Relaxed structures: amorphous In18Sb10Te72

A learned potential made each cell by melting and quenching, and DFT then relaxed it at 0 K.

A cell of the glass, with its volume free (In18Sb10Te72), relaxed in r2SCAN+rVV10:
100
Lattice="15.2424 0 0 0 15.2424 0 0 0 15.2424" pbc="T T T"
Te 0.175 11.461 0.033
In 2.957 10.293 0.196
Te 6.817 12.342 0.197
Te 11.121 3.672 0.267
In 0.899 5.037 0.268
Te 8.506 2.624 0.402
Te 0.484 0.348 0.47
Te 14.234 8.756 0.56
In 9.672 13.079 0.583
Te 5.394 0.863 1.079
Te 7.883 5.745 1.165
Te 5.364 8.994 1.331
Te 13.756 5.93 1.532
Te 12.408 13.745 1.507
Te 3.598 12.863 1.646
Te 9.654 10.432 1.983
Te 5.469 4.713 2.139
Sb 3.361 7.135 2.145
Te 2.375 3.579 2.172
Te 11.732 1.8 2.261
Te 14.51 2.149 2.39
In 1.111 13.707 2.611
Sb 12.491 11.123 2.869
Te 8.284 14.451 2.997
Te 10.526 7.323 3.075
Te 1.61 9.257 3.173
In 14.94 7.273 3.754
Te 5.043 11.717 3.84
In 8.741 11.964 4.211
Te 10.496 4.832 4.275
Sb 7.688 7.862 4.324
Te 4.825 6.389 4.487
Te 15.08 11.969 4.504
Te 1.172 0.523 4.727
Te 4.792 1.617 4.693
Te 12.516 8.416 4.929
Te 7.183 2.909 5.173
Sb 13.539 14.335 5.181
Te 1.188 5.165 5.27
Te 11.433 12.125 5.328
In 8.661 0.543 5.486
In 5.139 14.041 5.464
Te 14.199 3.6 5.715
Te 11.292 1.551 5.8
Te 7.179 10.243 5.85
In 12.387 5.741 6.322
Te 8.387 6.237 6.562
Te 2.551 14.303 6.752
Te 3.764 8.033 6.99
Te 14.561 9.344 7.074
Te 2.727 10.58 7.153
Te 7.365 13.949 7.164
In 3.669 1.877 7.372
Te 4.725 4.705 7.554
Sb 1.975 5.797 8.014
Te 14.138 14.342 7.96
Te 10.617 4.505 8.279
In 11.898 0.865 8.442
Te 14.115 6.974 8.415
Te 1.23 2.713 8.692
Te 9.168 9.945 8.842
In 13.453 11.432 8.824
Te 10.809 12.397 8.799
Te 7.483 7.442 8.997
Te 4.545 11.36 9.051
Te 12.841 3.399 9.612
Te 5.185 0.977 9.65
Te 9.54 0.806 10.033
In 9.873 6.461 10.266
Te 11.335 8.852 10.277
Te 4.491 5.204 10.35
Sb 6.632 3.308 10.609
Te 1.006 9.066 10.729
Sb 3.82 9.216 10.8
Sb 2.926 2.225 11.009
Te 15.072 11.537 11.119
Te 7.406 13.102 11.21
Te 1.701 14.902 11.19
In 10.281 13.438 11.439
Te 0.317 5.56 11.5
In 10.872 2.695 11.652
Te 13.036 14.537 11.95
Te 9.383 4.903 12.545
Te 12.985 5.992 12.514
Te 7.797 8.505 12.583
Te 3.867 11.199 12.798
In 6.777 11.038 12.953
Te 5.797 2.741 13.218
Te 0.561 3.38 13.192
Te 12.596 8.544 13.413
Te 10.652 11.445 13.532
Te 4.061 5.689 13.638
Te 12.331 1.53 13.724
Te 2.835 14.389 13.66
Sb 6.292 14.77 13.813
Te 9.097 0.249 14.134
In 13.148 12.663 14.092
Te 1.932 7.492 14.374
In 6.299 7.213 14.511
Sb 3.092 1.867 15

A cell of the glass, with its volume free (In18Sb10Te72), relaxed in r2SCAN+rVV10:
100
Lattice="15.2462 0 0 0 15.2462 0 0 0 15.2462" pbc="T T T"
Te 5.82 10.549 0.142
In 8.35 11.966 0.127
Sb 3.301 13.829 0.099
Te 9.457 1.33 0.193
Te 12.738 12.757 0.598
Te 2.304 5.197 0.691
Te 1.483 9.839 0.748
Te 7.482 8.579 1.329
Te 7.307 15.169 1.313
Te 10.067 6.131 1.367
In 5.639 2.255 1.454
Sb 0.037 7.584 1.688
Te 3.239 0.886 1.972
In 9.291 3.503 1.968
Sb 13.172 4.539 2.358
Te 12.093 0.312 2.496
Te 12.889 8.93 2.558
Te 5.124 12.145 2.732
Te 9.495 12.154 2.729
Te 0.857 13.683 2.773
In 14.067 11.563 2.898
In 3.11 10.102 3.062
Te 4.536 7.71 3.198
Te 0.22 3.228 3.421
Te 6.932 3.691 3.426
In 14.507 0.532 3.841
Te 11.472 2.766 3.834
In 7.984 14.267 3.999
Sb 7.792 10.16 4.122
Te 9.663 8.111 4.557
Te 3.689 4.288 4.948
Te 0.953 10.54 4.989
Te 12.308 12.441 4.997
Te 5.316 13.97 5.101
In 13.415 8.046 5.204
Te 0.789 6.966 5.444
Te 1.678 13.186 5.582
Te 9.146 0.923 5.688
Te 12.07 5.595 5.702
Te 5.857 8.007 5.794
Sb 14.813 4.496 6.155
Te 2.212 2.517 6.521
Te 14.753 15.033 6.562
In 5.789 3.919 6.738
Te 8.351 5.211 6.742
Te 8.654 11.623 6.664
Te 12.633 10.314 6.784
Te 4.138 9.832 6.996
In 5.894 11.995 7.146
Te 12.526 1.682 7.241
In 9.819 8.933 7.285
Sb 10.782 14.57 7.414
Te 6.284 1.296 7.738
Te 7.479 7.637 8.439
Te 11.969 7.384 8.545
Te 2.018 12.185 8.504
Te 4.69 5.497 8.898
In 2.325 3.918 9
Te 8.885 4.047 9.216
Te 15.196 5.5 9.297
Te 1.532 7.796 9.407
Te 13.239 12.996 9.439
Sb 14.758 10.508 9.516
Te 13.554 2.386 9.731
Te 6.218 13.348 9.662
Te 1.912 14.85 9.785
Te 9.526 15.205 9.884
Te 5.641 9.201 10.123
Te 5.501 1.706 10.343
Te 9.498 10.459 10.582
Sb 6.546 4.356 10.799
Te 12.668 8.821 10.924
In 11.282 1.685 11.272
Te 2.57 2.372 11.335
In 3.901 13.648 11.384
In 14.856 14.101 11.534
Sb 7.024 11.398 11.57
Sb 11.053 12.961 11.786
Te 10.937 6.019 11.862
Te 2.78 7.248 11.997
Te 6.427 7.577 12.331
Te 0.314 11.297 12.314
In 9.143 8.301 12.455
Te 0.052 3.091 12.6
Te 9.551 3.576 12.588
Te 3.1 11.321 12.713
Te 12.591 15.18 13.107
Te 8.594 13.661 13.183
In 0.919 5.689 13.414
Te 5.035 15.061 13.516
Te 12.381 10.998 13.654
Te 5.608 3.24 14.082
Te 14.133 7.536 14.293
Te 0.738 14.78 14.373
In 11.89 5.734 14.523
Te 4.04 7.111 14.926
Te 1.644 2.134 14.997
Te 6.486 5.669 15.047
Te 9.879 9.473 14.981
Te 12.807 3.168 15.162

A cell of the glass, with its volume free (In18Sb10Te72), relaxed in r2SCAN+rVV10:
100
Lattice="15.3202 0 0 0 15.3202 0 0 0 15.3202" pbc="T T T"
Te 1.534 8.623 0.001
Te 5.275 11.486 0.021
Te 0.197 2.089 0.465
Sb 13.643 4.312 0.498
Te 9.181 5.142 0.505
Sb 4.714 4.044 0.95
Te 9.077 9.559 0.939
Te 4.202 1.057 1.09
Te 0.779 13.003 1.4
Te 5.373 7.192 1.52
Te 12.596 0.124 1.625
Te 14.226 7.807 1.653
Te 7.429 3.308 1.856
In 1.764 10.473 2.153
In 13.745 11.666 2.235
Sb 6.454 10.225 2.388
Te 7.028 13.071 2.555
Te 12.061 3.874 2.767
Te 0.582 5.822 2.787
Te 11.439 13.142 2.789
In 1.902 1.719 2.901
Te 7.448 6.475 3.511
Te 3.379 4.091 3.576
Te 11.443 7.17 3.937
Te 14.895 9.567 3.905
Te 3.848 10.371 3.948
In 13.032 1.013 4.222
In 4.723 13.139 4.213
Te 2.042 14.398 4.243
Te 9.037 0.054 4.637
Sb 13.962 4.968 4.682
Te 9.731 11.193 4.928
Te 5.459 0.841 5.096
Te 0.026 2.405 5.061
Te 7.009 8.652 5.221
Sb 5.913 3.817 5.33
Te 9.743 5.388 5.45
Te 13.545 13.674 5.488
Te 10.915 1.684 5.892
Te 11.384 9.141 5.955
Te 0.749 11.457 6.445
Te 3.131 0.359 6.543
Te 4.987 6.613 6.552
Te 6.209 12.471 6.589
In 11.162 12.789 6.799
In 7.452 15.151 7.104
Te 0.931 6.114 7.248
Te 8.122 3.289 7.273
In 9.018 7.514 7.257
Te 3.962 3.893 7.409
Te 14.404 8.128 7.847
Te 2.615 9.839 7.804
Te 14.417 14.927 7.871
Te 13.521 3.697 7.967
In 4.247 12.11 8.539
Te 9.998 14.625 8.597
Te 12.264 10.959 8.678
Te 6.568 6.847 8.757
Sb 14.801 12.386 9.114
In 13.015 6.155 9.234
Te 8.079 10.129 9.181
Te 5.844 0.689 9.343
Sb 6.23 3.544 9.346
Te 11.539 2.667 9.628
Te 10.305 6.594 9.719
In 1.394 5.426 10.01
Te 2.45 13.697 9.983
In 9.196 12.454 10.139
Te 2.318 2.723 10.205
In 1.805 9.484 10.596
Te 5.669 10.854 10.699
Te 0.02 0.915 11.025
Te 13.165 14.225 11.123
Te 3.258 7.161 11.194
Te 8.775 2.832 11.281
Te 14.467 9.628 11.535
In 13.487 2.957 11.599
Te 14.42 5.636 11.689
In 9.743 8.387 11.877
Te 2.967 11.748 12.032
Te 7.185 13.281 11.985
Te 10.886 11.126 12.077
Te 7.158 7.547 12.4
Sb 6.782 1.519 12.911
In 3.149 2.726 12.86
Te 9.622 14.838 13.034
Te 5.623 4.071 13.218
In 10.057 4.442 13.18
Te 11.314 6.892 13.806
Te 13.579 13.722 13.801
Te 3.489 0.136 13.898
Te 4.025 9.323 13.939
Sb 15.186 11.026 13.873
Te 12.074 2.557 14.073
Te 8.021 11.242 14.104
Sb 10.872 12.636 14.566
Te 1.673 4.223 14.733
In 7.603 7.408 15.109
Te 8.396 1.043 15.225
Te 12.86 10.137 15.26

A cell of the glass, with its volume free (In18Sb10Te72), relaxed in r2SCAN+rVV10:
100
Lattice="15.2092 0 0 0 15.2092 0 0 0 15.2092" pbc="T T T"
Te 12.484 5.111 0.37
In 13.54 9.395 0.368
Sb 8.966 12.796 0.361
Te 13.691 14.869 0.57
Te 2.474 0.834 0.7
Te 5.328 3.144 0.843
In 15.181 5.892 1.168
Te 8.114 6.362 1.514
Te 1.125 11.797 1.701
Te 10.568 0.389 1.832
Te 8.039 1.985 1.826
Te 11.748 10.956 1.865
In 5.362 5.705 2.1
Te 4.519 9.531 2.126
Te 6.429 13.218 2.147
In 15.07 1.515 2.298
Te 15.099 8.37 2.487
In 13.834 12.977 2.813
Te 1.122 4.019 2.873
Te 12.242 2.57 3.088
Te 11.555 6.299 3.235
Sb 2.805 13.978 3.158
Te 7.143 9.601 3.382
Te 3.593 7.377 3.583
Sb 8.782 4.114 3.713
In 7.005 0.125 4.024
In 12.457 8.968 3.952
Te 11.065 13.92 4.174
Te 4.338 1.116 4.441
Te 0.424 14.944 4.475
Te 13.53 4.797 4.71
Te 6.14 4.523 4.767
Te 14.156 11.146 5.197
In 6.452 7.366 5.302
Te 9.794 9.592 5.361
In 5.862 11.196 5.371
Te 3.159 12.089 5.402
Te 8.735 1.909 5.744
Sb 11.498 1.25 5.783
Te 9.162 7.063 6.228
Te 7.221 13.454 6.324
Te 2.938 5.165 6.666
Te 12.071 12.076 6.732
In 4.46 14.47 6.664
Te 13.27 7.824 6.915
Te 0.558 3.863 7.003
Te 11.801 4.143 6.96
Te 5.052 9.033 7.122
Te 0.326 9.269 7.726
Te 5.835 1.641 8.025
Te 2.175 0.17 8.257
Te 0.906 12.928 8.275
Te 13.428 14.155 8.271
Te 10.556 15.178 8.371
In 14.183 5.633 8.572
Te 8.874 10.797 8.552
Te 6.234 5.887 8.78
In 4.172 3.859 8.891
Te 8.627 4.577 9.012
Sb 10.778 8.107 9.176
In 6.855 8.885 9.416
Te 14.312 1.832 9.541
Te 7.102 0.005 9.845
Te 0.909 7.536 9.847
Sb 11.51 2.19 9.885
Te 5.004 13.042 9.92
Te 2.897 10.9 10.085
Te 12.086 5.849 10.492
Te 12.47 10.006 10.509
Te 2.089 3.882 10.745
Te 8.788 12.026 11.04
In 3.173 14.96 10.979
Te 8.367 2.817 11.152
Te 8.795 7.744 11.346
Te 4.838 9.337 11.374
Te 12.165 13.344 11.439
Sb 13.932 7.974 11.962
Te 0.852 13.708 12.099
In 14.573 0.894 12.167
Te 4.877 1.458 12.42
Te 11.7 0.717 12.463
In 6.226 11.67 12.464
Te 5.486 5.757 12.673
Sb 10.115 9.985 12.759
Te 13.487 4.15 13.056
Sb 3.353 3.733 13.28
Te 9.68 3.79 13.417
Te 15.041 10.321 13.397
Te 7.863 14.444 13.546
Te 1.093 6.397 13.796
Te 11.59 12.422 14.025
Te 0.379 2.563 14.204
Te 4.124 12.425 14.249
Te 2.347 8.808 14.264
Te 11.636 7.614 14.352
In 7.32 4.647 14.579
Te 7.852 10.304 14.622
Te 5.016 7.599 14.877
In 1.078 13.81 14.944
Sb 5.398 14.799 15.079

A cell of the glass, with its volume free (In18Sb10Te72), relaxed in r2SCAN+rVV10:
100
Lattice="15.2435 0 0 0 15.2435 0 0 0 15.2435" pbc="T T T"
Te 13.968 6.066 0.215
Te 5.966 4.015 0.275
Te 12.03 2.951 0.635
Te 6.894 8.638 0.637
Te 12.228 9.564 0.641
Te 10.334 11.683 0.572
Te 1.148 2.675 0.939
Te 4.409 14.748 1.074
Sb 8.123 0.543 1.422
In 3.993 2.291 1.422
Sb 1.676 8.943 1.398
Te 2.99 6.186 1.549
Te 10.226 6.35 1.451
Te 10.925 0.625 1.739
Te 0.634 11.909 1.795
Te 4.225 10.013 2.164
Te 7.575 3.206 2.373
Te 14.462 0.113 2.784
Sb 9.209 8.535 2.918
In 13.68 10.449 2.987
In 1.396 4.485 3.228
Te 7.697 12.867 3.239
Te 12.938 3.266 3.404
Te 14.192 5.843 3.573
Te 4.027 14.003 3.734
Te 0.502 8.678 4.008
Te 4.858 2.75 4.112
Sb 2.43 11.433 4.129
Te 7.311 6.856 4.175
Te 12.158 12.518 4.243
In 1.494 15.196 4.29
In 5.083 8.473 4.465
Te 10.5 3.865 4.657
Te 11.441 8.239 4.817
Sb 7.45 15.168 4.912
Te 2.193 2.588 5.256
Te 7.856 11.001 5.276
Te 3.164 6.41 5.376
In 10.63 10.711 5.837
Te 9.844 14.494 6.209
Te 13.92 1.155 6.25
In 11.111 1.757 6.395
Te 4.405 10.42 6.412
Te 1.253 13.155 6.357
In 13.726 13.47 6.387
Te 7.607 4.283 6.598
Te 5.727 14.308 6.967
Te 13.829 8.906 7.091
In 4.934 5.057 7.244
In 2.803 8.359 7.497
Sb 9.723 6.149 7.654
Te 8.157 8.505 8.048
Sb 7.947 12.855 8.247
Sb 7.884 1.823 8.364
Te 0.511 5.796 8.672
Te 10.681 11.047 8.665
Te 4.094 2.78 8.785
Te 13.201 4.444 8.778
Te 0.749 9.809 8.824
Te 14.613 1.897 8.9
Te 12.52 13.174 8.899
Te 10.629 2.226 9.096
Te 12.27 7.632 9.059
Te 4.534 7 9.268
Te 1.489 14.423 9.695
Te 4.022 12.767 9.943
Te 6.529 11.038 10.034
Te 6.396 3.186 10.367
Te 9.641 5.456 10.396
In 2.631 5.021 10.488
Te 8.198 14.703 10.501
In 8.127 7.794 10.784
In 14.77 7.814 10.779
In 14.895 12.567 10.98
Te 2.97 9.844 11.319
In 12.823 4.04 11.696
In 5.569 14.434 11.69
Te 13.419 10.26 11.795
In 0.903 0.609 12.101
Te 0.311 3.357 12.065
Te 13.373 14.769 12.091
Te 1.853 7.479 12.432
In 8.199 11.69 12.423
Te 5.947 6.936 12.467
Te 9.652 9.172 12.702
Te 4.14 3.979 12.802
Te 3.765 1.211 12.893
Te 12.866 6.583 12.87
Te 11.133 2.144 12.959
Te 1.732 12.091 13.154
Te 8.656 3.407 13.45
Te 10.641 12.926 13.418
Te 5.299 9.412 13.518
Te 7.738 0.793 13.902
Te 6.259 12.948 14.026
Te 14.609 10.679 14.34
Sb 8.601 6.978 14.407
Sb 1.401 5.097 14.619
Te 1.11 14.529 14.651
Te 13.61 14.598 14.892

A cell of the glass, with its volume free (In18Sb10Te72), relaxed in r2SCAN+rVV10:
100
Lattice="15.1803 0 0 0 15.1803 0 0 0 15.1803" pbc="T T T"
Te 8.369 2.756 0.238
In 7.673 13.854 0.243
Te 4.484 2.073 0.535
Te 12.826 12.255 0.529
Te 2.602 13.147 0.634
Te 11.056 8.555 1.104
Te 0.097 6.62 1.176
Te 5.155 14.748 1.439
Sb 13.928 3.975 1.474
Te 5.614 5.526 1.516
Te 9.804 4.703 1.598
Sb 7.945 7.247 1.671
Te 12.086 1.604 2.178
Te 5.408 8.975 2.178
Te 10.117 10.967 2.191
Te 9.143 14.173 2.603
In 13.122 14.171 2.589
Te 2.125 5.36 2.669
In 13.195 7.923 2.891
Te 1.105 2.731 3.072
Te 14.845 10.38 3.059
Te 0.594 14.603 3.335
Sb 7.331 1.038 3.453
Te 12.486 5.041 3.785
Te 6.076 11.144 3.775
Te 4.783 3.145 4.14
Te 2.23 8.728 4.283
Te 8.25 7.039 4.507
Te 3.908 14.508 4.613
Te 9.268 2.719 4.706
In 10.84 10.899 4.893
Sb 3.27 11.508 4.998
Te 11.942 13.512 5.134
In 7.104 4.49 5.166
Te 11.956 8.424 5.52
Te 14.381 5.9 5.689
In 0.445 3.38 5.788
Te 4.28 7.301 5.751
Sb 15.048 9.537 5.796
Te 6.505 14.847 5.864
In 14.677 14.224 5.963
In 6.493 9.284 6.085
Te 13.424 1.645 6.189
Sb 4.475 2.304 6.894
Te 8.78 11.037 6.862
Te 0.932 12.02 7.032
Te 2.59 15.011 7.074
Te 9.025 0.619 7.305
Te 10.518 4.518 7.503
Te 2.463 4.12 7.576
Te 4.441 10.98 7.573
Te 6.236 4.427 7.859
Te 12.485 10.576 8.08
Te 0.513 7.509 8.153
Te 7.466 7.461 8.219
In 3.19 8.409 8.196
In 9.984 8.973 8.564
In 12.491 2.716 8.666
Te 7.757 13.967 9.065
In 8.558 2.929 9.184
Te 11.206 6.436 9.45
Te 14.186 14.447 9.428
Te 1.412 1.12 9.736
Te 11.795 12.734 9.732
Te 14.659 3.957 9.887
Te 6.11 0.847 10.04
In 14.188 9.282 10.025
Te 4.033 7.094 10.544
Te 10.848 1.392 10.555
In 6.547 8.489 10.754
Te 1.551 10.431 10.839
Te 5.846 11.273 10.88
Te 2.658 14.042 10.863
Te 3.922 3.061 11.261
Te 8.2 4.949 11.261
Te 9.528 9.27 11.397
Te 13.231 7.178 11.734
Sb 8.469 11.902 11.808
In 15.178 13.036 11.893
Te 12.827 11.214 12.045
In 14.246 2.774 12.358
Sb 1.463 8.055 12.367
Sb 4.279 0.568 12.555
Te 11.396 3.303 12.685
Te 6.378 3.594 12.794
Te 8.161 0.005 13.002
Te 14.337 0.197 13.487
Te 6.907 7.615 13.53
Te 4.096 12.247 13.543
Te 14.097 8.963 13.752
Te 10.715 14.062 13.771
Te 1.075 3.795 14.138
Sb 4.673 5.962 14.063
Te 1.82 1.076 14.589
In 5.438 9.953 14.591
Te 8.114 11.152 14.561
Te 2.941 8.421 14.74
Te 0.312 11.812 14.675
In 10.867 1.446 14.863
Te 11.818 5.505 14.964
